Relaxed structures: Ir(111) on ZrO2(210) (polar orthorhombic hafnia structure)

The metal film is strained to fit the substrate, and the learned potential PET-MAD placed it. DFT then relaxed the substrate's upper half and the film's two nearest planes, with the rest of the film rigid.

The substrate's slab alone (64 O and 32 Zr atoms), relaxed in r2SCAN+rVV10:
96
Lattice="0 5.0843 0 -22.8257 0 0 0 0 28.9198" pbc="T T F"
O -12.553 0.905 5.537
O -1.14 0.905 5.537
O -18.388 1.186 5.5
O -6.975 1.186 5.5
Zr -16.84 0.148 6.143
Zr -5.427 0.148 6.143
O -15.247 1.357 6.306
O -3.834 1.357 6.306
Zr -22.603 2.089 6.309
Zr -11.19 2.089 6.309
O -20.995 0.937 6.485
O -9.582 0.937 6.485
O -15.121 3.948 6.546
O -3.708 3.948 6.546
O -20.943 3.463 6.622
O -9.53 3.463 6.622
Zr -19.296 2.297 6.917
Zr -7.883 2.297 6.917
O -17.606 3.498 6.891
O -6.193 3.498 6.891
Zr -13.618 0.109 7.046
Zr -2.205 0.109 7.046
O -12.331 3.475 7.254
O -0.918 3.475 7.254
O -17.158 0.954 7.963
O -11.688 0.999 8.043
O -5.745 0.954 7.963
O -0.275 0.999 8.043
Zr -15.754 2.63 7.973
Zr -4.341 2.63 7.973
Zr -21.24 4.919 8.22
Zr -9.827 4.919 8.22
O -19.659 1.211 8.626
O -8.247 1.211 8.626
O -14.245 1.285 8.72
O -2.832 1.285 8.72
O -19.556 3.771 8.846
O -8.144 3.771 8.846
O -14.178 3.809 9.026
O -2.765 3.809 9.026
Zr -12.496 2.549 9.271
Zr -1.084 2.549 9.271
O -22.022 3.28 9.332
O -10.61 3.28 9.332
Zr -18.053 0.007 9.559
Zr -6.64 0.007 9.559
O -16.92 3.253 9.575
O -5.507 3.253 9.575
O -21.51 0.754 10.287
O -10.098 0.754 10.287
Zr -20.319 2.48 10.34
Zr -8.906 2.48 10.34
Zr -14.397 0.078 10.595
Zr -2.984 0.078 10.595
O -16.315 0.753 10.562
O -4.902 0.753 10.562
O -12.746 1.314 10.899
O -1.333 1.314 10.899
O -18.791 1.206 11.067
O -7.379 1.206 11.067
O -12.689 3.873 11.183
O -1.276 3.873 11.183
O -18.69 3.732 11.284
O -7.277 3.732 11.284
Zr -17.088 2.395 11.679
Zr -5.676 2.395 11.679
O -15.237 3.588 11.843
O -3.824 3.588 11.843
O -21.192 3.515 11.924
O -9.779 3.515 11.924
Zr -22.594 0.106 11.955
Zr -11.181 0.106 11.955
O -14.615 0.995 12.627
O -3.202 0.995 12.627
Zr -13.322 2.693 12.857
Zr -1.909 2.693 12.857
O -20.745 0.975 12.969
O -9.332 0.975 12.969
Zr -19.041 4.842 12.971
Zr -7.628 4.842 12.971
O -17.407 0.941 13.276
O -5.994 0.941 13.276
O -11.82 1.435 13.368
O -0.407 1.435 13.368
O -17.341 3.501 13.414
O -5.928 3.501 13.414
O -11.677 3.927 13.601
O -0.264 3.927 13.601
Zr -15.742 4.671 13.564
Zr -4.329 4.671 13.564
Zr -21.502 2.708 13.743
Zr -10.09 2.708 13.743
O -14.373 3.502 14.357
O -2.96 3.502 14.357
O -19.962 3.749 14.394
O -8.55 3.749 14.394

The strained film alone (80 Ir atoms), relaxed in r2SCAN+rVV10:
80
Lattice="0 5.0843 0 -22.8257 0 0 0 0 28.9198" pbc="T T F"
Ir -21.565 0.322 16.53
Ir -17 0.322 16.53
Ir -12.435 0.322 16.53
Ir -7.87 0.322 16.53
Ir -3.304 0.322 16.53
Ir -19.282 1.593 16.53
Ir -14.717 1.593 16.53
Ir -10.152 1.593 16.53
Ir -5.587 1.593 16.53
Ir -1.022 1.593 16.53
Ir -21.565 2.864 16.53
Ir -17 2.864 16.53
Ir -12.435 2.864 16.53
Ir -7.87 2.864 16.53
Ir -3.304 2.864 16.53
Ir -19.282 4.135 16.53
Ir -14.717 4.135 16.53
Ir -10.152 4.135 16.53
Ir -5.587 4.135 16.53
Ir -1.022 4.135 16.53
Ir -20.055 0.322 18.765
Ir -15.49 0.322 18.765
Ir -10.925 0.322 18.765
Ir -6.36 0.322 18.765
Ir -1.795 0.322 18.765
Ir -22.338 1.593 18.765
Ir -17.773 1.593 18.765
Ir -13.207 1.593 18.765
Ir -8.642 1.593 18.765
Ir -4.077 1.593 18.765
Ir -20.055 2.864 18.765
Ir -15.49 2.864 18.765
Ir -10.925 2.864 18.765
Ir -6.36 2.864 18.765
Ir -1.795 2.864 18.765
Ir -22.338 4.135 18.765
Ir -17.773 4.135 18.765
Ir -13.207 4.135 18.765
Ir -8.642 4.135 18.765
Ir -4.077 4.135 18.765
Ir -18.552 0.322 21.014
Ir -13.987 0.322 21.014
Ir -9.421 0.322 21.014
Ir -4.856 0.322 21.014
Ir -0.291 0.322 21.014
Ir -20.834 1.593 21.014
Ir -16.269 1.593 21.014
Ir -11.704 1.593 21.014
Ir -7.139 1.593 21.014
Ir -2.574 1.593 21.014
Ir -18.552 2.864 21.014
Ir -13.987 2.864 21.014
Ir -9.421 2.864 21.014
Ir -4.856 2.864 21.014
Ir -0.291 2.864 21.014
Ir -20.834 4.135 21.014
Ir -16.269 4.135 21.014
Ir -11.704 4.135 21.014
Ir -7.139 4.135 21.014
Ir -2.574 4.135 21.014
Ir -21.595 0.322 23.228
Ir -17.03 0.322 23.228
Ir -12.465 0.322 23.228
Ir -7.9 0.322 23.228
Ir -3.335 0.322 23.228
Ir -19.313 1.593 23.228
Ir -14.747 1.593 23.228
Ir -10.182 1.593 23.228
Ir -5.617 1.593 23.228
Ir -1.052 1.593 23.228
Ir -21.595 2.864 23.228
Ir -17.03 2.864 23.228
Ir -12.465 2.864 23.228
Ir -7.9 2.864 23.228
Ir -3.335 2.864 23.228
Ir -19.313 4.135 23.228
Ir -14.747 4.135 23.228
Ir -10.182 4.135 23.228
Ir -5.617 4.135 23.228
Ir -1.052 4.135 23.228
